Relaxed structures from a DFT study of interstitial N in AlN (P63mc)

They can include metastable forms, forms that only their symmetry keeps from distorting, and reference structures, such as a clean host or a free molecule. Many lattices were held, and may come from another functional. Learned potentials proposed many of the starting structures, and made any amorphous part.

A supercell with the defect (80 Al and 81 N atoms, charge -3), relaxed in r2SCAN:
161
Lattice="-12.4285 0 0 6.2142 -5.3817 9.9579 -1.5536 13.4542 0" pbc="T T T"
Al -9.326 1.836 0.047
Al -6.235 1.819 0.032
Al -3.101 1.81 0.017
Al -7.78 4.498 0.006
Al -4.67 4.487 0.012
Al -6.247 7.159 0.045
Al -3.107 7.166 0.005
Al -7.775 9.854 0.011
Al -12.43 12.569 0.006
Al -9.34 12.572 0.036
N -10.959 4.386 1.671
N -9.282 7.296 1.676
N -10.871 -0.883 1.906
N -7.782 -0.879 1.926
N -4.666 -0.891 1.878
N -1.558 -0.905 1.868
N -6.223 1.799 1.922
N -3.103 1.804 1.914
N -0.008 1.78 1.891
N -9.327 1.854 1.932
N -7.743 4.471 1.867
N -4.656 4.479 1.909
N -1.562 4.486 1.89
N -6.263 7.144 1.929
N -3.103 7.162 1.903
N 0.039 7.151 1.901
N -10.885 9.875 1.896
N -7.767 9.876 1.905
N -4.666 9.853 1.873
N -1.541 9.85 1.901
Al -10.756 6.206 2.21
Al 0.01 3.589 2.448
Al -4.667 11.65 2.442
Al -10.853 0.928 2.492
Al -7.799 0.934 2.51
Al -4.665 0.897 2.472
Al -1.548 0.888 2.469
Al -6.232 3.603 2.497
Al -3.101 3.6 2.5
Al -4.695 6.283 2.495
Al -1.532 6.28 2.504
Al -6.225 8.934 2.477
Al 0.012 8.944 2.508
Al -9.323 8.958 2.457
Al -3.113 8.963 2.471
Al -10.883 11.658 2.498
Al -7.769 11.663 2.473
Al -1.554 11.66 2.459
Al -9.375 3.826 2.644
Al -7.999 6.206 2.642
N -9.724 5.607 3.526
N 0.068 3.628 4.343
N -9.325 -1.835 4.399
N -6.209 -1.835 4.379
N -3.1 -1.786 4.357
N -0.007 -1.784 4.363
N -7.74 0.837 4.402
N -4.647 0.889 4.379
N -1.53 0.917 4.37
N 1.564 0.865 4.394
N -6.175 3.571 4.395
N -3.068 3.606 4.398
N -4.619 6.282 4.391
N -1.573 6.308 4.397
N -9.335 8.889 4.354
N -6.19 8.974 4.383
N -3.111 8.979 4.383
N -0.042 8.99 4.405
N -9.224 3.421 4.529
N -7.59 6.278 4.528
Al -4.662 -0.912 4.946
Al -1.549 -0.878 4.94
Al -3.089 1.805 4.949
Al 1.693 4.622 4.917
Al -9.38 6.979 4.917
Al -7.785 9.796 4.949
Al -7.761 -0.943 4.963
Al 1.551 -0.917 4.974
Al -9.295 1.705 5.035
Al -6.212 1.784 4.965
Al 0.045 1.837 4.952
Al -7.744 4.471 5.014
Al -4.644 4.495 4.97
Al -1.479 4.516 4.971
Al -6.138 7.196 5.028
Al -3.111 7.183 4.987
Al 1.558 9.797 4.983
Al -4.66 9.878 4.96
Al -1.575 9.896 4.979
Al -0.145 7.266 5.182
N 1.343 6.392 5.322
N -6.211 -3.603 6.849
N -4.661 -0.906 6.847
N -1.556 -0.885 6.83
N -3.1 1.802 6.848
N 0.007 1.79 6.85
N -3.107 -3.584 6.856
N 3.099 -3.599 6.891
N -0.035 -3.539 6.882
N -7.771 -0.917 6.859
N 1.548 -0.904 6.878
N 3.124 1.726 6.932
N -6.21 1.782 6.866
N -7.737 4.464 6.925
N -4.657 4.492 6.869
N -1.528 4.505 6.872
N -6.17 7.195 6.929
N -3.143 7.184 6.891
N 1.584 4.386 6.953
N -9.234 7.192 6.955
N -0.206 7.305 7.101
Al 1.502 6.302 7.21
Al -6.225 -1.821 7.412
Al -3.092 -1.796 7.425
Al -4.655 0.894 7.421
Al -1.538 0.901 7.42
Al -3.089 3.611 7.416
Al -0.018 -1.767 7.47
Al 3.105 -1.803 7.463
Al -7.751 0.868 7.475
Al 1.546 0.893 7.483
Al -6.198 3.577 7.469
Al 0.029 3.582 7.472
Al 3.123 3.555 7.47
Al -7.744 6.278 7.469
Al -4.663 6.279 7.493
Al -1.622 6.283 7.547
Al 3.116 8.942 7.468
Al -6.21 8.979 7.475
Al -3.116 8.977 7.481
Al -0.044 9.043 7.546
N -6.251 -1.819 9.286
N -3.086 -1.796 9.297
N -4.656 0.892 9.308
N -1.54 0.885 9.296
N -3.109 3.63 9.29
N 1.532 6.28 9.321
N -4.654 -4.465 9.377
N -1.564 -4.473 9.386
N 4.654 -4.471 9.378
N 1.543 -4.429 9.433
N -0.006 -1.782 9.362
N 3.101 -1.782 9.366
N 1.54 0.895 9.384
N 4.676 0.886 9.373
N -6.195 3.573 9.37
N -0.022 3.566 9.381
N 3.129 3.568 9.388
N -7.746 6.268 9.392
N -4.663 6.282 9.389
N -1.598 6.269 9.432
Al -4.674 -0.943 9.824
Al -3.075 1.827 9.826
Al -6.199 1.783 9.948
Al 1.55 4.493 9.895
Al -0.001 7.178 9.898
Al 3.085 7.157 9.888
Al -6.219 -3.586 9.953
Al 4.667 -0.904 9.95
Al -4.652 4.482 9.956
Al 4.672 4.474 9.955
